Relaxed point defects in Sb3O4F7 (P21/m)

Each is one defect in a periodic cell, named by the atoms that it adds and removes. Nearby atoms may have rearranged, and its site needn't be the most stable one. Unless it was free, the lattice is the bulk crystal's, which may come from another functional.

Sb in place of one F atom (F55O32Sb25, charge -3, atomic moments summing to 0.9 μB), loosely relaxed in r2SCAN+rVV10:
112
Lattice="2.4086 7.8293 -6.3021 2.4086 -7.8293 -6.3021 -11.9765 0 -6.3052" pbc="T T T"
O -6.302 -0.972 -17.131
Sb -6.899 1.004 -16.555
F -4.272 0.975 -16.004
F -7.435 -2.926 -15.163
F -3.064 -0.938 -14.58
F -5.801 -0.36 -14.452
F -5.742 2.306 -14.386
Sb -4.313 0.944 -14.131
O -8.738 2.826 -13.748
O -8.882 -4.882 -13.614
O -8.772 -1.035 -13.587
Sb -1.452 -0.969 -13.461
O -1.705 0.962 -13.412
O -1.848 -2.956 -13.235
F -4.578 -2.797 -12.752
Sb 2.438 1.019 -12.807
F -4.566 4.746 -12.77
Sb -7.185 3 -12.555
Sb -7.148 -1.011 -12.507
Sb -7.392 -4.943 -12.414
F 0.055 -1.021 -12.364
O -7.649 5.028 -12.08
O -7.684 -6.832 -12.034
O -7.594 -3.019 -12.037
O -7.59 0.997 -12.016
O -2.68 -1.021 -11.905
O -2.668 2.959 -11.87
O 4.023 1.056 -11.843
Sb -3.103 -2.932 -11.58
Sb -3.121 4.865 -11.564
F 1.231 -3.148 -11.368
F -5.847 -4.914 -11.303
F 1.314 0.953 -11.313
F -5.025 2.258 -11.263
F -5.888 6.877 -11.292
F -4.947 -0.39 -10.982
Sb -3.511 0.964 -10.998
O -8.609 -4.852 -10.789
O -8.495 -0.984 -10.769
O -8.453 2.984 -10.769
Sb -8.845 -2.921 -10.453
Sb -8.821 1.003 -10.469
Sb -8.846 4.915 -10.462
F -1.626 -3.046 -10.449
F -1.64 5.02 -10.447
F -1.727 0.948 -10.294
F -4.356 4.911 -10.165
F -4.293 -2.98 -10.138
F -4.212 -6.841 -10.006
F 2.681 -1.684 -10.04
F 2.714 3.009 -10.045
F 0.141 -4.845 -9.598
F 0.267 -0.884 -9.582
F 0.162 2.973 -9.582
F 3.06 0.53 -9.358
F -7.309 5.002 -9.37
F -7.358 -2.947 -9.292
F -7.357 0.988 -9.286
F -4.037 1.163 -9.151
F -9.979 0.995 -8.982
F -9.936 -2.981 -8.906
F -2.897 -1.085 -8.798
F -2.865 3.261 -8.805
F -2.902 6.735 -8.753
F -2.893 -4.781 -8.724
Sb 1.632 -4.829 -8.474
Sb 1.824 -0.876 -8.546
Sb 1.66 2.93 -8.465
F -5.555 -1.015 -8.376
F -5.613 3.028 -8.385
F -5.482 -4.97 -8.24
O 1.319 -2.883 -8.09
O 1.355 4.902 -8.088
O 1.2 1.017 -8.049
F -1.446 -6.859 -7.663
F -1.371 -2.858 -7.583
F -8.622 -0.939 -7.573
F -8.616 2.893 -7.57
F -1.313 4.941 -7.644
F -1.44 0.967 -7.512
O -11.277 -0.916 -7.354
Sb -4.042 2.903 -7.397
Sb -4.029 -0.987 -7.312
Sb -3.861 -4.943 -7.141
O 0.29 -4.846 -6.888
O -4.256 -2.944 -6.92
O 0.321 2.951 -6.854
O 0.405 -0.933 -6.825
O -4.335 0.964 -6.842
O 0.348 6.86 -6.835
Sb 0.127 -2.856 -6.438
F -7.031 0.965 -6.395
Sb 0.083 0.987 -6.387
Sb 0.101 4.891 -6.405
F -2.622 2.868 -6.186
F -2.351 -4.874 -6.052
Sb -9.818 -0.883 -6.126
F -2.604 -0.95 -6.106
O -5.315 -0.995 -5.67
O -5.308 2.937 -5.699
O 1.654 4.709 -5.359
O 1.607 -2.91 -5.282
O 1.642 1.062 -5.32
Sb -5.568 0.984 -5.238
F -1.061 -2.848 -4.988
F -1.068 1.002 -4.909
F -4.057 0.978 -4.151
F 0.329 -0.961 -3.704
F 0.353 2.973 -3.675
F -2.287 -1.008 -3.275
Sb -0.778 -0.961 -2.181
O -1.177 1.006 -1.894

Sb in place of one O atom (F56O31Sb25, charge +1), loosely relaxed in r2SCAN+rVV10:
112
Lattice="2.4086 7.8293 -6.3021 2.4086 -7.8293 -6.3021 -11.9765 0 -6.3052" pbc="T T T"
O -6.094 -0.973 -17.106
Sb -6.417 0.978 -16.672
F -4.987 0.98 -15.488
F -7.559 -2.941 -15.243
F -7.631 0.975 -15.239
F -3.054 -1.011 -14.705
F -6.244 -1.003 -13.961
F -6.247 2.957 -13.962
Sb -1.531 -0.991 -13.64
O -8.876 -4.685 -13.509
O -8.945 -0.728 -13.428
O -8.946 2.68 -13.423
O -1.84 0.978 -13.256
O -1.817 -2.967 -13.211
F -4.542 -2.878 -12.823
F -4.538 0.975 -12.765
F -4.541 4.838 -12.824
Sb 2.575 0.979 -12.672
Sb -7.289 -4.939 -12.528
Sb -7.201 -1.016 -12.367
F -0.094 -0.976 -12.44
Sb -7.202 2.966 -12.367
O -7.562 0.976 -12.154
O -7.489 -2.962 -12.093
O -7.491 4.913 -12.091
O -2.78 -0.985 -11.97
O -2.783 2.944 -11.975
O -7.492 -6.853 -11.927
O 4.172 0.97 -11.661
Sb -3.125 -2.937 -11.596
Sb -3.074 0.98 -11.598
Sb -3.122 4.898 -11.599
F -5.793 -4.865 -11.409
F -5.791 6.818 -11.402
F -5.676 -0.932 -11.298
F -5.676 2.884 -11.299
F 1.448 -3.024 -11.221
F 1.471 0.982 -11.167
O -8.507 -4.903 -10.81
O -8.393 -1.031 -10.747
O -8.394 2.983 -10.743
F -1.628 -3.026 -10.497
F -1.543 0.984 -10.545
F -1.627 4.978 -10.496
Sb -8.796 -2.957 -10.427
Sb -8.797 4.912 -10.423
F -4.315 -3.063 -10.175
F -4.311 5.015 -10.175
F -4.31 -6.852 -10.094
F -4.185 0.977 -10.092
F 2.827 -1.056 -9.91
F 2.835 3.013 -9.906
F 0.11 -0.946 -9.678
F 0.116 2.904 -9.677
F 0.224 -4.868 -9.584
Sb -8.676 0.981 -9.483
F -7.324 -3.044 -9.289
F -7.323 4.994 -9.288
F -6.865 0.984 -9.006
F -9.966 -2.926 -8.943
F -2.95 -1.311 -8.872
F -2.951 3.252 -8.867
F -2.805 -4.925 -8.814
F -2.811 6.881 -8.817
Sb 1.719 -4.923 -8.485
F -5.605 -1.148 -8.544
Sb 1.56 -1.027 -8.528
Sb 1.565 2.983 -8.526
F -5.609 3.113 -8.55
F -5.456 -4.866 -8.409
O 1.396 -2.962 -8.152
O 1.5 0.978 -8.193
F -2.462 0.965 -8.089
O 1.401 4.919 -8.15
F -10.068 0.99 -8.01
F -8.551 -0.939 -7.752
F -8.542 2.903 -7.754
F -1.322 4.93 -7.553
F -1.289 -6.85 -7.546
F -1.325 -2.979 -7.547
Sb -4.119 -0.964 -7.463
Sb -4.129 2.925 -7.462
Sb -3.937 -4.881 -7.338
O -11.284 -1.18 -7.202
O -4.606 0.98 -7.084
O -4.224 -2.905 -6.91
O 0.371 -1.022 -6.904
O 0.372 2.979 -6.904
O 0.434 -4.895 -6.819
O 0.43 6.853 -6.823
Sb -1.095 0.987 -6.623
Sb 0.172 -2.942 -6.41
F -7.196 0.976 -6.411
Sb 0.172 4.9 -6.411
F -2.588 -0.733 -6.274
F -2.588 2.688 -6.279
Sb -9.697 -0.94 -6.218
Sb 2.264 0.973 -6.2
F -2.505 -4.901 -6.133
O -5.308 -0.968 -5.766
O -5.314 2.927 -5.766
O 1.725 -2.816 -5.332
Sb -5.665 0.979 -5.324
O 1.725 4.773 -5.331
F -0.958 -2.854 -4.916
F -1.282 0.987 -4.705
F -4.077 0.982 -4.347
F 0.542 -0.717 -3.598
F 0.535 2.681 -3.604
F -2.172 -1.002 -3.292
Sb -0.686 -0.948 -2.181
O -1.007 0.979 -1.75

Sb in place of one O atom (F56O31Sb25, charge +3), loosely relaxed in r2SCAN+rVV10:
112
Lattice="2.4086 7.8293 -6.3021 2.4086 -7.8293 -6.3021 -11.9765 0 -6.3052" pbc="T T T"
O -6.191 -0.996 -17.045
Sb -6.509 0.979 -16.602
F -5.09 0.98 -15.409
F -7.645 -2.988 -15.228
F -7.747 0.976 -15.187
F -2.985 -1.104 -14.847
F -6.306 -1.066 -13.961
F -6.305 3.016 -13.958
Sb -1.49 -0.988 -13.755
O -8.966 -4.597 -13.386
O -9.006 -0.743 -13.386
O -1.874 0.977 -13.439
O -9.006 2.692 -13.383
O -8.961 6.564 -13.387
F -4.475 -2.987 -12.848
F -4.593 0.975 -12.829
Sb 2.495 0.978 -12.615
F -0.095 -0.98 -12.505
Sb -7.362 -4.945 -12.442
Sb -9.645 0.972 -12.387
Sb -7.206 -1.031 -12.339
Sb -7.208 2.981 -12.337
O -7.551 0.975 -12.193
O -2.777 -0.988 -12.115
O -2.786 2.946 -12.124
O -7.539 -2.96 -12.032
O -7.54 4.912 -12.03
O -7.541 -6.853 -11.819
Sb -3.076 0.979 -11.744
Sb -3.052 -2.914 -11.637
O 4.113 0.979 -11.631
Sb -3.055 4.872 -11.643
F -5.83 -4.865 -11.38
F -5.822 6.822 -11.381
F -5.654 -0.956 -11.315
F -5.654 2.907 -11.315
F 1.335 -3.072 -11.172
F 1.403 0.982 -11.105
F -1.47 0.984 -10.815
O -8.599 -4.879 -10.746
O -8.428 -0.98 -10.744
O -8.43 2.933 -10.741
F -1.558 -2.941 -10.538
F -1.557 4.895 -10.549
Sb -8.871 -2.912 -10.402
Sb -8.875 4.866 -10.4
F -4.22 -2.994 -10.192
F -4.086 0.978 -10.168
F -4.218 4.949 -10.195
F -4.1 -6.855 -10.058
F 2.811 -1.095 -9.903
F 2.816 3.051 -9.901
F 0.114 -0.962 -9.663
F 0.12 2.92 -9.664
F 0.24 -4.891 -9.56
Sb -8.729 0.975 -9.275
F -7.414 -2.979 -9.246
F -7.418 4.936 -9.246
F -2.714 -4.861 -8.889
F -10.047 -2.885 -8.924
F -2.91 -1.066 -8.915
F -6.889 0.983 -8.904
F -2.91 3.024 -8.911
F -2.706 6.815 -8.881
F -5.4 -4.777 -8.553
F -5.64 -1.187 -8.601
F -5.638 3.152 -8.598
Sb 1.56 -0.977 -8.512
F -1.426 0.98 -8.491
Sb 1.563 2.93 -8.511
Sb 1.66 -4.905 -8.365
O 1.46 0.977 -8.162
O 1.264 -2.869 -8.033
O 1.27 4.824 -8.032
F -10.241 0.997 -7.887
F -8.64 -0.845 -7.703
F -8.627 2.818 -7.702
F -1.34 -6.848 -7.525
Sb -3.906 -4.886 -7.46
F -1.392 -2.798 -7.506
Sb -4.15 -0.982 -7.54
Sb -4.151 2.94 -7.536
F -1.39 4.757 -7.51
O -4.497 0.979 -7.209
O -4.146 -2.882 -6.973
O -4.139 4.838 -6.963
O 0.205 -0.746 -6.861
O 0.206 2.702 -6.861
O 0.336 -4.853 -6.752
O 0.338 6.808 -6.753
Sb -0.934 0.978 -6.727
F -6.889 -2.883 -6.549
F -2.439 -0.401 -6.464
F -2.439 2.358 -6.459
Sb 0.069 -2.891 -6.338
F -7.061 0.981 -6.339
Sb 0.07 4.845 -6.341
F -2.514 -4.89 -6.206
Sb -9.77 -0.933 -6.129
O -5.155 -0.957 -5.776
O -5.156 2.914 -5.772
O 1.62 -2.638 -5.296
Sb -5.498 0.979 -5.315
O 1.624 4.594 -5.301
F -1.075 -2.797 -4.868
F -0.809 0.975 -4.886
F -3.866 0.977 -4.419
F 0.508 -0.737 -3.451
F 0.502 2.695 -3.455
F -2.166 -0.986 -3.258
Sb -0.747 -0.97 -2.062
O -1.083 0.978 -1.664

Sb in place of one O atom (F56O31Sb25, charge +5), loosely relaxed in r2SCAN+rVV10:
112
Lattice="2.4086 7.8293 -6.3021 2.4086 -7.8293 -6.3021 -11.9765 0 -6.3052" pbc="T T T"
O -6.376 -0.849 -17.078
Sb -7.364 0.993 -16.466
F -5.638 0.993 -15.561
Sb -3.521 0.94 -15.465
F -7.836 -2.953 -15.205
F -2.877 -1.021 -14.846
F -7.826 0.983 -14.643
F -6.214 -0.99 -13.861
F -6.212 2.95 -13.86
O -8.958 -5.193 -13.68
F -6.267 -4.764 -13.714
Sb -1.295 -1.048 -13.631
O -1.816 0.971 -13.562
O -8.844 -1.255 -13.432
O -8.846 3.211 -13.43
F -4.352 0.963 -13.134
Sb 2.377 0.984 -12.914
F -4.479 -2.925 -12.825
Sb -7.638 -4.739 -12.464
F 0.057 -0.911 -12.368
Sb -7.61 6.711 -12.441
Sb -7.31 -0.958 -12.347
Sb -7.309 2.919 -12.348
O -2.73 2.912 -12.17
O -2.709 -0.96 -12.149
O -7.628 0.98 -11.965
O 4.077 0.983 -11.942
O -7.533 -2.945 -11.815
O -7.535 4.905 -11.824
Sb -3.017 -2.966 -11.671
Sb -3.008 0.977 -11.727
Sb -3.022 4.918 -11.679
F -6.421 -5.684 -11.311
F -5.796 -0.957 -11.266
F 1.464 0.989 -11.299
F -5.797 2.916 -11.264
F 1.457 -2.857 -11.19
F -6.327 7.48 -11.211
O -8.802 -4.998 -10.778
O -8.574 -0.992 -10.689
F -1.442 0.988 -10.738
O -8.572 2.957 -10.689
F -1.509 -2.844 -10.604
F -1.506 4.791 -10.623
F -4.239 0.979 -10.357
Sb -9.019 -2.919 -10.316
Sb -8.916 0.983 -10.31
Sb -9.013 4.886 -10.319
F -4.027 -6.858 -10.165
F -4.183 -3.063 -10.218
F -4.172 5.008 -10.214
F 3.065 -0.571 -9.839
F 3.062 2.541 -9.838
F 0.089 -4.786 -9.74
F 0.444 -0.91 -9.672
F 0.442 2.879 -9.669
F -7.58 -3.093 -9.159
F -7.408 0.983 -9.226
F -7.573 5.068 -9.165
F -2.74 -0.955 -9.023
F -2.729 2.908 -9.015
F -2.702 -4.856 -8.891
F -10.244 -2.906 -8.893
F -2.698 6.808 -8.88
F -10.041 0.987 -8.828
F -5.296 -4.89 -8.57
Sb 1.542 -4.882 -8.602
F -5.396 -1.04 -8.551
F -5.386 3.002 -8.549
Sb 1.74 -0.956 -8.36
Sb 1.738 2.92 -8.356
O 1.336 -2.934 -8.118
O 1.339 4.897 -8.11
O 1.452 0.982 -7.953
F -1.557 -6.853 -7.693
F -1.388 -2.932 -7.596
F -1.244 0.979 -7.646
F -1.388 4.895 -7.587
Sb -3.849 -0.993 -7.531
Sb -3.841 2.946 -7.525
Sb -3.725 -4.831 -7.352
F -8.655 -1.033 -7.394
O -11.347 -0.686 -7.361
O -4.162 -2.947 -7.056
O -4.153 0.976 -7.139
O 0.281 -4.893 -6.961
O -4.142 4.898 -7.036
O 0.289 6.857 -6.953
O 0.392 -0.984 -6.81
O 0.39 2.948 -6.806
F -6.904 -2.934 -6.518
Sb 0.087 -2.938 -6.434
F -6.897 0.975 -6.412
Sb 0.09 4.903 -6.428
F -2.446 -0.968 -6.292
Sb 0.094 0.981 -6.337
F -2.441 2.913 -6.283
F -2.376 -4.958 -6.084
O -5.09 -0.98 -5.822
O -5.09 2.931 -5.82
Sb -5.293 0.976 -5.475
O 1.704 -3.088 -5.42
O 1.706 5.061 -5.415
O 1.667 0.983 -5.285
F -0.953 -3.012 -4.894
F -1.087 0.978 -4.903
F -3.893 0.975 -4.272
F 0.371 -0.969 -3.712
F 0.361 2.932 -3.723
F -2.304 -1.088 -3.424
Sb -0.851 -0.986 -2.285
O -1.273 0.98 -1.991

Sb in place of one O atom (F56O31Sb25, charge -1), loosely relaxed in r2SCAN+rVV10:
112
Lattice="2.4086 7.8293 -6.3021 2.4086 -7.8293 -6.3021 -11.9765 0 -6.3052" pbc="T T T"
O -5.939 -0.99 -17.038
Sb -6.305 0.981 -16.674
F -4.815 0.976 -15.553
F -7.464 0.976 -15.18
F -7.418 -2.671 -15.149
F -3.181 -0.984 -14.74
F -6.042 -0.901 -13.942
F -6.035 2.843 -13.936
Sb -1.662 -0.972 -13.669
O -8.795 -0.912 -13.568
O -8.794 2.854 -13.568
O -8.782 -4.998 -13.486
O -2.013 0.979 -13.277
O -1.922 -2.934 -13.229
F -4.62 -2.909 -12.847
F -4.626 4.87 -12.849
F -4.655 0.976 -12.743
Sb -7.209 -4.883 -12.457
Sb -7.232 -0.981 -12.508
F -0.188 -0.895 -12.516
Sb -7.232 2.934 -12.51
Sb 2.424 0.977 -12.296
O -7.469 -2.923 -12.068
O -7.496 0.977 -12.064
O -7.474 4.88 -12.078
O -7.401 -6.849 -11.997
O -2.896 -0.973 -12.001
O -2.903 2.934 -12.006
Sb -3.226 -2.924 -11.608
Sb -3.2 0.981 -11.581
Sb -3.229 4.886 -11.611
O 4.196 0.982 -11.547
F -5.661 -4.882 -11.37
F -5.671 6.842 -11.372
F -5.766 -0.962 -11.326
F -5.771 2.923 -11.321
F 1.513 -3.221 -11.145
O -8.437 -0.968 -10.82
O -8.445 2.926 -10.824
O -8.344 -4.881 -10.732
F 1.332 0.974 -10.725
F -1.724 -2.894 -10.523
F -1.66 0.985 -10.537
F -1.724 4.852 -10.531
Sb -8.807 -2.917 -10.398
Sb -8.771 0.979 -10.435
Sb -8.801 4.877 -10.407
F -4.252 -6.85 -10.186
F -4.384 -2.848 -10.158
F -4.385 4.812 -10.159
F -4.296 0.98 -10.074
F 2.808 -1.01 -9.97
F 2.808 2.96 -9.973
F -0.58 -4.98 -9.671
F 0.163 -1.018 -9.508
F 0.166 2.971 -9.51
F -7.28 -2.849 -9.329
F -7.279 0.982 -9.319
F -7.274 4.809 -9.338
F -3.025 -4.597 -8.877
F -9.886 0.986 -8.91
F -3.022 6.555 -8.875
F -9.822 -3.236 -8.837
F -2.867 -0.962 -8.826
F -2.867 2.924 -8.827
Sb 2.016 -4.792 -8.679
F -5.54 -1.02 -8.476
F -5.537 2.983 -8.476
F -5.591 -4.888 -8.444
Sb 1.701 -0.981 -8.446
Sb 1.703 2.929 -8.447
F -2.221 -6.851 -8.197
O 1.429 -2.911 -8.106
O 1.366 0.975 -8.065
O 1.442 4.86 -8.106
F -8.541 -1.055 -7.691
F -8.527 3.013 -7.682
F -1.37 -2.806 -7.465
F -1.329 0.98 -7.5
F -1.355 4.761 -7.486
Sb -4.075 -4.899 -7.37
Sb -4.039 -1.003 -7.385
Sb -4.037 2.963 -7.384
O -11.204 -0.864 -7.18
O -4.432 0.98 -7.059
O -4.337 -2.935 -6.933
O 0.459 -0.981 -6.77
O 0.463 2.935 -6.77
O 0.233 -4.857 -6.686
F -7.2 0.981 -6.658
O 0.246 6.812 -6.701
Sb 0.172 -2.98 -6.371
Sb 0.189 0.978 -6.39
Sb 0.176 4.938 -6.378
F -2.604 -4.972 -6.213
Sb -9.626 -0.985 -6.159
F -2.666 -0.884 -6.127
F -2.662 2.843 -6.128
O -5.363 -0.964 -5.749
O -5.36 2.925 -5.747
Sb -5.752 0.981 -5.504
O 1.825 -3.091 -5.393
O 1.822 5.045 -5.392
O 1.67 0.969 -5.229
F -0.967 0.976 -4.874
F -0.877 -2.631 -4.821
F -4.113 0.979 -4.465
F 1.132 -1.329 -3.616
F 1.081 3.271 -3.649
F -2.991 -0.898 -3.371
Sb -2.887 0.975 -2.757
Sb -0.385 -1.092 -2.388

Sb in place of one O atom (F56O31Sb25, charge -3), loosely relaxed in r2SCAN+rVV10:
112
Lattice="2.4086 7.8293 -6.3021 2.4086 -7.8293 -6.3021 -11.9765 0 -6.3052" pbc="T T T"
O -6.02 -1.058 -17.072
Sb -6.369 0.925 -16.725
F -4.923 0.918 -15.537
F -7.488 -2.155 -15.241
F -7.547 0.941 -15.237
F -3.15 -1.042 -14.72
F -6.374 -4.056 -14.076
F -6.077 2.852 -13.971
F -5.965 -0.861 -13.858
Sb -1.621 -1.004 -13.664
O -8.77 2.921 -13.553
O -8.718 -5.177 -13.474
O -8.788 -0.802 -13.541
O -1.945 0.957 -13.263
O -1.847 -2.938 -13.187
F -4.572 -2.849 -12.758
F -4.555 4.761 -12.778
F -4.584 0.968 -12.746
Sb -7.053 -5.021 -12.586
Sb -7.218 -1.039 -12.499
F -0.147 -0.877 -12.493
Sb -7.197 2.926 -12.478
Sb -7.197 6.756 -12.376
Sb 2.313 0.896 -12.288
O -7.484 -2.977 -12.084
O -7.483 0.947 -12.086
O -2.846 -0.967 -11.99
O -2.81 2.885 -11.979
O -7.409 4.829 -12.015
O -7.459 -6.943 -11.939
O -2.926 -4.844 -11.939
Sb -3.133 -2.925 -11.556
Sb -3.137 0.961 -11.566
O 4.123 0.953 -11.6
Sb -3.118 4.838 -11.565
F -5.708 2.832 -11.332
F -5.697 -4.861 -11.248
F -5.821 -0.977 -11.242
F -5.651 6.9 -11.239
O -8.508 -1.021 -10.853
O -8.34 -4.955 -10.781
O -8.351 2.876 -10.788
F 1.346 0.964 -10.616
Sb -8.736 -3.032 -10.473
F -1.643 -2.755 -10.457
Sb -8.725 0.929 -10.461
F -1.616 0.955 -10.489
F -1.649 4.707 -10.429
Sb -8.95 4.78 -10.303
F -4.313 -2.825 -10.118
F 2.737 -0.993 -10.095
F -4.268 0.942 -10.087
F -4.322 4.761 -10.142
F 2.866 2.97 -9.946
F -0.48 -4.875 -9.78
F -4.209 -6.837 -9.717
F -10.49 3.505 -9.726
F 0.174 -1.016 -9.455
F 0.208 2.962 -9.513
F -7.214 0.86 -9.37
F -7.334 4.859 -9.369
F -7.254 -2.898 -9.348
F -2.946 -4.603 -8.87
F -9.821 -3.042 -8.929
F -9.835 0.91 -8.936
F -2.936 6.536 -8.844
F -2.927 -0.968 -8.731
F -2.952 2.895 -8.736
Sb 2.014 -4.794 -8.59
Sb 1.767 -0.926 -8.482
F -5.563 -4.873 -8.4
F -5.574 -1.135 -8.369
F -5.609 3.047 -8.373
Sb 1.736 2.968 -8.439
F -2.104 -6.861 -8.141
O 1.592 -2.848 -8.134
O 1.374 4.903 -8.133
O 1.421 1.001 -8.049
F -1.212 -2.817 -7.647
F -8.358 -1.032 -7.481
F -1.261 0.948 -7.532
Sb -4.013 -4.916 -7.373
F -1.376 4.76 -7.415
O -11.026 -1.013 -7.296
Sb -4.083 -0.954 -7.261
Sb -4.113 2.863 -7.269
O -4.486 0.955 -7.073
O 0.528 -4.837 -7.041
F -8.071 1.65 -7.026
O -4.224 -2.986 -6.883
O 0.53 -0.985 -6.77
O 0.461 2.924 -6.8
O 0.242 6.788 -6.637
Sb 0.264 -3.003 -6.491
Sb 0.223 0.956 -6.391
Sb 0.19 4.9 -6.375
F -2.501 -5.032 -6.252
F -2.597 -0.9 -6.111
F -2.637 2.783 -6.108
O -5.298 -1.082 -5.635
O 1.895 4.956 -5.505
O 1.8 -3.118 -5.379
Sb -6.267 0.952 -5.329
O 1.653 1.112 -5.174
F -0.944 -3.01 -5.05
F -0.965 0.97 -4.902
F -0.781 4.515 -4.786
F -4.235 0.956 -4.456
F 0.656 -1.311 -3.824
F -2.815 -0.952 -3.425
Sb -2.937 1.028 -2.992
Sb -0.468 -0.976 -2.269

Sb in place of one O atom (F56O31Sb25, charge +2, atomic moments summing to 0.9 μB), loosely relaxed in r2SCAN+rVV10:
112
Lattice="2.4086 7.8293 -6.3021 2.4086 -7.8293 -6.3021 -11.9765 0 -6.3052" pbc="T T T"
O -6.141 -0.982 -17.062
Sb -6.47 0.979 -16.628
F -5.042 0.981 -15.443
F -7.607 -2.965 -15.218
F -7.693 0.977 -15.201
F -3.01 -1.073 -14.809
F -6.291 -1.034 -13.95
F -6.292 2.987 -13.948
Sb -1.507 -0.984 -13.722
O -8.929 -4.627 -13.435
O -8.993 -0.726 -13.387
O -1.88 0.977 -13.388
O -8.993 2.674 -13.381
O -8.919 6.607 -13.432
F -4.507 -2.942 -12.846
F -4.586 0.972 -12.8
Sb 2.53 0.978 -12.64
Sb -7.333 -4.944 -12.479
F -0.106 -0.955 -12.481
Sb -7.213 -1.026 -12.338
Sb -7.215 2.974 -12.337
O -7.563 0.974 -12.155
O -7.519 -2.964 -12.054
O -2.788 -0.987 -12.071
O -2.797 2.942 -12.078
O -7.521 4.913 -12.05
O -7.517 -6.854 -11.869
Sb -3.081 0.978 -11.693
Sb -3.081 -2.924 -11.633
O 4.136 0.975 -11.636
Sb -3.084 4.88 -11.638
F -5.806 -4.872 -11.409
F -5.798 6.824 -11.396
F -5.669 -0.949 -11.299
F -5.671 2.897 -11.298
F 1.379 -3.013 -11.181
F 1.431 0.982 -11.135
O -8.555 -4.894 -10.77
O -8.424 -1.011 -10.737
F -1.489 0.984 -10.742
O -8.425 2.962 -10.731
F -1.584 -2.979 -10.535
F -1.583 4.931 -10.546
Sb -8.849 -2.938 -10.408
Sb -8.85 4.892 -10.401
F -4.252 -3.034 -10.194
F -4.252 4.985 -10.197
F -4.163 -6.852 -10.11
F -4.115 0.979 -10.133
F 2.807 -1.059 -9.872
F 2.811 3.014 -9.867
F 0.093 -0.939 -9.651
F 0.235 -4.885 -9.573
F 0.097 2.899 -9.647
F -7.382 -3.014 -9.264
Sb -8.693 0.981 -9.334
F -7.381 4.965 -9.261
F -6.851 0.988 -8.968
F -2.751 -4.901 -8.868
F -10.011 -2.905 -8.918
F -2.935 -1.148 -8.937
F -2.929 3.106 -8.932
F -2.747 6.854 -8.867
F -5.626 -1.18 -8.569
F -5.618 3.144 -8.568
F -5.422 -4.808 -8.513
Sb 1.535 -1.002 -8.495
Sb 1.539 2.955 -8.491
Sb 1.685 -4.912 -8.416
F -1.714 0.978 -8.349
O 1.315 -2.919 -8.083
O 1.409 0.976 -8.121
O 1.327 4.875 -8.077
F -10.203 1.01 -7.956
F -8.604 -0.846 -7.726
F -8.588 2.827 -7.73
F -1.312 -6.849 -7.54
F -1.381 -2.914 -7.525
Sb -4.121 -0.992 -7.518
Sb -4.116 2.948 -7.514
F -1.374 4.867 -7.527
Sb -3.922 -4.892 -7.424
O -4.469 0.979 -7.186
O -4.175 -2.903 -6.958
O 0.26 -0.928 -6.861
O 0.264 2.884 -6.858
O -4.168 4.858 -6.95
O 0.377 -4.879 -6.781
O 0.379 6.835 -6.782
Sb -0.952 0.976 -6.62
F -6.922 -2.928 -6.546
Sb 0.098 -2.921 -6.367
F -2.509 -0.573 -6.407
F -7.081 0.976 -6.405
F -2.507 2.528 -6.4
Sb 0.102 4.877 -6.366
F -2.524 -4.915 -6.178
Sb -9.737 -0.938 -6.159
Sb 2.3 0.97 -6.102
O -5.215 -0.964 -5.792
O -5.214 2.92 -5.789
O 1.657 -2.751 -5.306
Sb -5.535 0.978 -5.35
O 1.664 4.714 -5.307
F -1.032 -2.861 -4.878
F -1.084 0.974 -4.715
F -3.926 0.976 -4.414
F 0.531 -0.754 -3.514
F 0.519 2.719 -3.523
F -2.165 -0.994 -3.27
Sb -0.716 -0.962 -2.11
O -1.042 0.979 -1.699
